Relaxed structures from a DFT study of SiH3OH adsorbed on Mo(111)

They can include metastable forms and reference structures, such as a clean host or a free molecule. Learned potentials proposed many of the starting structures, and made any amorphous part.

A slab (H4Mo84OSi), relaxed in rev-vdW-DF2 with the first 42 atoms held:
90
Lattice="11.7814 0 0 -5.8907 10.203 0 0 0 27.5" pbc="T T F"
Mo 9.257 0.486 6
Mo 1.683 1.943 6
Mo 5.891 3.401 6
Mo -1.683 4.859 6
Mo 2.525 6.316 6
Mo 6.732 7.774 6
Mo -0.841 9.231 6
Mo 6.732 0.972 6.909
Mo -0.841 2.429 6.909
Mo 3.366 3.887 6.909
Mo 7.574 5.344 6.909
Mo 0 6.802 6.909
Mo 4.208 8.26 6.909
Mo -3.366 9.717 6.909
Mo 0 0 7.818
Mo 4.208 1.458 7.818
Mo 8.415 2.915 7.818
Mo 0.842 4.373 7.818
Mo 5.049 5.83 7.818
Mo -2.525 7.288 7.818
Mo 1.683 8.745 7.818
Mo 9.257 0.486 8.727
Mo 1.683 1.943 8.727
Mo 5.891 3.401 8.727
Mo -1.683 4.859 8.727
Mo 2.525 6.316 8.727
Mo 6.732 7.774 8.727
Mo -0.841 9.231 8.727
Mo 6.732 0.972 9.636
Mo -0.841 2.429 9.636
Mo 3.366 3.887 9.636
Mo 7.574 5.344 9.636
Mo 0 6.802 9.636
Mo 4.208 8.26 9.636
Mo -3.366 9.717 9.636
Mo 0 0 10.545
Mo 4.208 1.458 10.545
Mo 8.415 2.915 10.545
Mo 0.842 4.373 10.545
Mo 5.049 5.83 10.545
Mo -2.525 7.288 10.545
Mo 1.683 8.745 10.545
Mo 9.263 0.492 11.467
Mo 1.684 1.94 11.469
Mo 5.891 3.402 11.475
Mo -1.688 4.853 11.46
Mo 2.532 6.314 11.458
Mo 6.724 7.774 11.466
Mo -0.844 9.24 11.459
Mo 0.002 6.791 12.314
Mo 6.733 0.964 12.404
Mo -0.836 2.426 12.403
Mo 3.362 3.879 12.4
Mo 7.574 5.346 12.403
Mo 4.201 8.259 12.401
Mo -3.37 9.706 12.403
Mo -2.526 7.286 13.245
Mo 1.676 8.742 13.243
Mo 11.777 -0.001 13.304
Mo 4.201 1.46 13.304
Mo 8.41 2.91 13.302
Mo 0.834 4.383 13.265
Mo 5.048 5.828 13.305
Mo -1.688 4.845 14.228
Mo 2.521 6.306 14.226
Mo -0.854 9.231 14.243
Mo 9.226 0.464 14.289
Mo 1.666 1.969 14.29
Mo 5.888 3.402 14.304
Mo 6.746 7.771 14.295
Mo -0.013 6.814 14.93
Mo 6.729 0.932 15.039
Mo -0.827 2.453 15.03
Mo 3.315 3.897 15.039
Mo 7.599 5.364 15.043
Mo 4.169 8.253 15.034
Mo -3.359 9.693 15.034
Mo 4.195 1.455 15.742
Mo 8.411 2.896 15.742
Mo 5.046 5.829 15.743
Mo 5.879 10.2 15.74
Mo 0.836 4.388 15.843
Mo -2.509 7.239 15.842
Mo 1.671 8.688 15.835
Si -0.144 7.045 17.418
H -1.895 6.579 17.466
H 1.493 7.794 17.464
O 0.411 5.418 17.8
H 0.931 5.272 18.611
H -0.376 7.715 18.737

A slab (H4Mo84OSi), relaxed in rev-vdW-DF2 with the first 42 atoms held:
90
Lattice="11.7814 0 0 -5.8907 10.203 0 0 0 27.5" pbc="T T F"
Mo 9.257 0.486 6
Mo 1.683 1.943 6
Mo 5.891 3.401 6
Mo -1.683 4.859 6
Mo 2.525 6.316 6
Mo 6.732 7.774 6
Mo -0.841 9.231 6
Mo 6.732 0.972 6.909
Mo -0.841 2.429 6.909
Mo 3.366 3.887 6.909
Mo 7.574 5.344 6.909
Mo 0 6.802 6.909
Mo 4.208 8.26 6.909
Mo -3.366 9.717 6.909
Mo 0 0 7.818
Mo 4.208 1.458 7.818
Mo 8.415 2.915 7.818
Mo 0.842 4.373 7.818
Mo 5.049 5.83 7.818
Mo -2.525 7.288 7.818
Mo 1.683 8.745 7.818
Mo 9.257 0.486 8.727
Mo 1.683 1.943 8.727
Mo 5.891 3.401 8.727
Mo -1.683 4.859 8.727
Mo 2.525 6.316 8.727
Mo 6.732 7.774 8.727
Mo -0.841 9.231 8.727
Mo 6.732 0.972 9.636
Mo -0.841 2.429 9.636
Mo 3.366 3.887 9.636
Mo 7.574 5.344 9.636
Mo 0 6.802 9.636
Mo 4.208 8.26 9.636
Mo -3.366 9.717 9.636
Mo 0 0 10.545
Mo 4.208 1.458 10.545
Mo 8.415 2.915 10.545
Mo 0.842 4.373 10.545
Mo 5.049 5.83 10.545
Mo -2.525 7.288 10.545
Mo 1.683 8.745 10.545
Mo 9.254 0.494 11.461
Mo 1.688 1.948 11.471
Mo 5.892 3.394 11.468
Mo -1.683 4.86 11.475
Mo 2.517 6.309 11.459
Mo 6.743 7.772 11.459
Mo -0.846 9.232 11.469
Mo 4.2 8.255 12.306
Mo 6.726 0.96 12.401
Mo -0.838 2.42 12.403
Mo 3.37 3.885 12.403
Mo 7.569 5.336 12.406
Mo -0.003 6.804 12.403
Mo -3.37 9.721 12.406
Mo 5.046 5.834 13.246
Mo 4.205 1.46 13.308
Mo 8.406 2.915 13.304
Mo 0.831 4.368 13.305
Mo -2.523 7.285 13.306
Mo 1.695 8.74 13.274
Mo 5.881 10.193 13.258
Mo 9.24 0.488 14.213
Mo 2.506 6.308 14.21
Mo 6.741 7.768 14.228
Mo 1.665 1.923 14.295
Mo 5.879 3.424 14.296
Mo -1.69 4.852 14.3
Mo -0.824 9.222 14.288
Mo 4.215 8.244 14.911
Mo 6.741 0.929 15.035
Mo -0.846 2.382 15.041
Mo 3.37 3.921 15.037
Mo 7.534 5.356 15.041
Mo 0.032 6.831 15.044
Mo -3.399 9.716 15.034
Mo 4.2 1.456 15.745
Mo 8.396 2.912 15.744
Mo 0.834 4.365 15.743
Mo -2.526 7.285 15.746
Mo 4.98 5.882 15.841
Mo 1.696 8.743 15.85
Mo 5.814 10.192 15.843
H 4.129 6.489 17.39
Si 4.242 8.341 17.37
H 4.783 9.969 17.426
H 2.659 8.628 17.61
O 4.878 8.21 18.907
H 4.813 7.319 19.29
